Relaxed point defects in SrBaCuH5 (Ama2)

Each is one defect in a periodic cell, named by the atoms that it adds and removes. Nearby atoms may have rearranged, and its site needn't be the most stable one. Unless it was free, the lattice is the bulk crystal's, which may come from another functional.

Cu in place of one H atom (Ba8Cu9H39Sr8, charge +3, atomic moments summing to 0.6 μB), loosely relaxed in r2SCAN+rVV10:
64
Lattice="0 6.8663 6.9526 -7.4826 -6.8663 2.3175 7.4826 -6.8663 2.3175" pbc="T T T"
H 0.53 -2.459 1.378
H 1.914 -5.119 2.033
Cu 1.859 -1.884 1.961
Ba -1.887 -2.907 2.198
Sr 3.762 -6.778 2.43
H -2.09 -5.489 2.558
H -5.481 -6.099 3.417
H 1.896 -1.092 3.407
H -4.281 -9.259 3.612
H 1.909 1.365 3.9
H 1.81 -6.581 4.01
H 6.983 -4.736 3.987
H -1.826 1.442 4.025
H 0.574 -8.981 4.131
H 3.075 -9.031 4.108
H -2.089 -7.102 4.131
H 4.405 -4.738 4.079
H -0.595 -4.672 4.165
H 5.696 -7.041 4.307
Cu -2.032 -5.509 4.255
H -3.096 -4.281 4.373
Ba -5.626 -3.493 4.372
Ba 1.909 -3.904 4.482
H -1.951 -1.625 4.52
Ba -1.888 -9.8 4.559
Cu 1.846 -8.077 4.559
Cu 5.723 -5.47 4.712
Sr -0.113 -0.092 4.806
Sr 3.901 -0.097 4.8
Sr -3.757 0.086 4.774
Cu -5.546 -6.492 4.928
H -1.919 -5.641 5.866
H 1.907 -7.936 6.159
H 3.176 -2.134 6.194
H 0.608 -2.15 6.279
H 1.865 0.156 6.259
H -4.318 -2.054 6.558
Ba 1.923 2.805 6.616
Ba -1.827 -3.138 6.691
H -1.767 -8.549 6.818
H 1.917 -5.095 6.803
Cu 1.908 -1.354 6.843
H -0.574 2.16 6.768
Ba 5.636 -2.9 6.896
H -1.968 -0.184 6.893
H -3.246 2.276 6.873
Sr 0.016 -6.779 7.004
Cu -5.731 -1.351 6.968
Cu -1.939 1.405 6.98
H -3.102 -4.868 8.425
H 1.959 -1.276 8.426
H 0.553 -8.897 8.478
H -0.567 -4.78 8.502
H 5.607 1.479 8.479
H -5.845 -1.512 8.562
H -1.755 -7.081 8.9
H -1.689 -1.831 9.039
Sr -3.688 -0.376 8.975
H 1.865 -6.599 9.101
Ba 1.756 -3.729 9.092
H 5.503 -1.643 9.142
Cu -1.828 -5.493 9.219
Sr 0.023 0.037 9.223
Sr 7.331 -0.061 9.271

Cu in place of one H atom (Ba8Cu9H39Sr8, charge -1, atomic moments summing to 0.3 μB), relaxed in r2SCAN+rVV10:
64
Lattice="0 6.8663 6.9526 -7.4826 -6.8663 2.3175 7.4826 -6.8663 2.3175" pbc="T T T"
H 0.652 -2.134 1.567
H 1.987 -5.106 2.198
H 3.237 -1.956 2.218
Sr 0.005 -6.548 2.259
H -5.657 -5.237 2.272
Ba -1.788 -2.842 2.312
Sr 7.404 -6.83 2.369
Cu 1.747 -1.319 2.399
Sr -3.869 -6.916 2.451
Sr 3.681 -6.91 2.554
H 6.863 -4.794 3.853
H -0.575 -4.687 3.867
H -1.674 1.421 3.935
H 3.209 -8.926 4.05
H -1.834 -7.043 3.974
H 1.625 -1.334 3.985
H 4.319 -4.737 4.133
H 5.583 -7.041 4.201
H 1.689 -6.72 4.175
H -3.206 -4.763 4.238
H -5.647 -6.636 4.271
Ba -1.753 -9.856 4.381
H 0.777 -9.363 4.48
Ba -5.74 -3.848 4.53
H 1.813 1.765 4.512
Cu -1.793 -5.512 4.562
Ba 1.887 -3.845 4.567
H -1.945 -1.59 4.559
Cu 1.896 -8.226 4.718
Cu 5.645 -5.49 4.665
Sr -3.681 0.09 4.789
Sr 0.015 0.025 5.013
H 3.436 -1.985 5.751
H 0.247 -2.323 5.955
H -1.643 -5.527 6.145
H -3.04 2.158 6.155
H 2.03 -8.16 6.307
H -4.425 -2.114 6.309
H 2.139 0.304 6.46
H -1.675 -8.56 6.651
Sr -3.677 -6.864 6.657
Ba 5.592 -2.881 6.82
H -1.926 -0.179 6.781
H 1.944 -5.106 6.854
Ba -2.084 -3.069 6.859
Cu 2.604 -1.174 6.854
H -0.423 1.965 6.896
Ba 2.194 3.014 6.878
Cu -5.678 -1.334 6.964
Sr 0.091 -6.845 7.071
Cu -1.963 1.419 7.084
Cu 0.618 -2.024 7.536
H -3.122 -5.01 8.334
H 5.345 1.337 8.497
H 0.531 -8.898 8.564
H -5.748 -1.391 8.552
H -2.24 1.554 8.643
H -1.821 -7.155 8.701
H 1.913 -6.635 8.891
H -0.573 -4.835 8.893
H -3.018 -2.288 9.146
Cu -1.948 -5.659 9.241
H 5.608 -1.693 9.16
Ba 2.006 -3.973 9.358

Cu in place of one Ba atom (Ba7Cu9H40Sr8, charge -1), loosely relaxed in r2SCAN+rVV10:
64
Lattice="0 6.8663 6.9526 -7.4826 -6.8663 2.3175 7.4826 -6.8663 2.3175" pbc="T T T"
H 0.564 -2.304 1.603
H 1.898 -5.155 2.029
Sr 3.728 -6.852 2.34
Sr 0.016 -6.823 2.324
Ba -1.99 -2.968 2.278
Cu 1.795 -1.533 2.321
Sr -3.724 -6.737 2.681
H -5.81 -4.972 2.769
H 0.656 -8.84 3.729
H 3.167 -8.87 3.856
H -0.489 -4.772 3.874
H 4.439 -4.708 3.907
H 1.8 -1.429 3.907
H -2.041 1.306 3.909
H -4.249 -9.004 4.147
H 5.562 -7.129 4.12
H -5.826 -6.847 4.141
H 1.911 -6.621 4.123
H -1.765 -7.072 4.296
H 7.053 -4.942 4.264
H -3.044 -4.761 4.277
Cu -6.24 -5.248 4.43
Ba 1.951 -3.959 4.526
H -1.859 -1.67 4.49
Ba -1.57 -9.837 4.602
Cu 1.876 -8.173 4.61
Cu 5.569 -5.603 4.637
Sr -0.032 0.035 4.607
Cu -1.675 -5.496 4.692
Sr -3.806 -0.11 4.804
H -5.784 -5.048 6.035
H 1.795 -8.366 6.185
H 0.603 -2.106 6.218
H 3.208 -2.09 6.192
H -1.578 -5.457 6.279
H 1.912 0.228 6.251
H -3.143 2.139 6.253
H -0.562 2.117 6.318
H -1.807 -0.175 6.48
H -4.307 -1.947 6.593
Ba 1.932 3.04 6.698
H -1.844 -8.525 6.807
Sr -3.705 -6.801 6.792
Ba 5.654 -3.032 6.766
Ba -1.904 -2.932 6.837
Cu 1.91 -1.325 6.809
H 1.907 -5.176 6.861
Cu -1.888 1.377 6.946
H -7.026 -1.736 7.012
Sr 0.079 -6.919 7.197
Cu -5.521 -1.12 7.221
H -3.161 -4.772 8.447
H 1.892 -1.328 8.401
H -1.933 1.404 8.538
H 5.542 1.451 8.515
H -0.569 -4.681 8.73
H -1.927 -7.035 8.825
H -5.457 -1.212 8.809
H 1.891 -6.487 8.991
H 5.508 -1.77 9.069
Cu -1.916 -5.466 9.24
Ba 1.935 -3.831 9.249
H -1.893 -1.662 9.168
Sr 7.384 -0.105 9.236

Cu in place of one Sr atom (Ba8Cu9H40Sr7, charge -1), loosely relaxed in r2SCAN+rVV10:
64
Lattice="0 6.8663 6.9526 -7.4826 -6.8663 2.3175 7.4826 -6.8663 2.3175" pbc="T T T"
H 3.082 -2.154 1.652
H -1.581 -0.084 1.913
H 1.71 -5.217 2.174
H -4.603 -4.61 2.168
Ba -2.134 -3.015 2.203
H 0.601 -2.488 2.208
Cu 1.819 -1.388 2.338
Sr -3.846 -6.876 2.446
Sr -0.121 -6.874 2.465
Cu 6.383 -6.893 2.626
H 3.075 -8.825 3.68
H 4.222 -4.863 3.781
H 1.984 -1.306 3.935
H 0.534 -9.04 4.06
H -5.795 -6.741 4.099
H -0.661 -4.762 4.067
H 1.758 -6.651 4.168
H -1.939 -7.079 4.269
H -3.22 -4.732 4.274
Ba -5.745 -4.003 4.446
H -1.913 -1.656 4.405
Ba -1.945 -9.911 4.544
H 6.608 -4.143 4.493
Ba 1.82 -3.877 4.485
Sr -0.057 0.016 4.522
H 1.905 1.727 4.515
Cu 1.856 -8.217 4.557
Cu 5.541 -5.381 4.582
Cu -1.918 -5.527 4.745
Sr 3.74 0.025 4.803
H -4.301 -2.179 5.957
H 0.505 -2.038 6.043
H 1.963 -8.321 6.131
H 5.408 -5.427 6.175
H -0.627 2.102 6.158
H -1.854 -5.487 6.34
H -3.176 2.219 6.317
H 3.115 -2.068 6.429
H -1.898 -0.167 6.392
H 1.843 0.211 6.617
H -1.99 -8.538 6.782
H 1.782 -5.166 6.784
Ba -1.901 -2.902 6.797
Cu -5.485 -1.472 6.832
Ba 5.654 -2.882 6.881
Cu 1.709 -1.386 6.914
Cu -1.881 1.378 6.883
Ba 1.699 3.005 6.943
Sr -0.002 -6.933 7.029
Sr 3.708 -6.833 7.003
H 4.346 1.899 7.381
H -5.278 -1.593 8.385
H 0.641 -9.014 8.523
H -0.724 -4.753 8.542
H 1.549 -1.534 8.489
H -1.867 1.363 8.487
H -1.908 -7.091 8.772
H 1.945 -6.746 8.771
H -1.939 -1.702 9.11
Sr 3.528 0.013 9.13
H 5.785 -1.508 9.182
Ba 1.739 -4.045 9.258
Cu -1.642 -5.686 9.524
H -0.749 -5.604 10.94
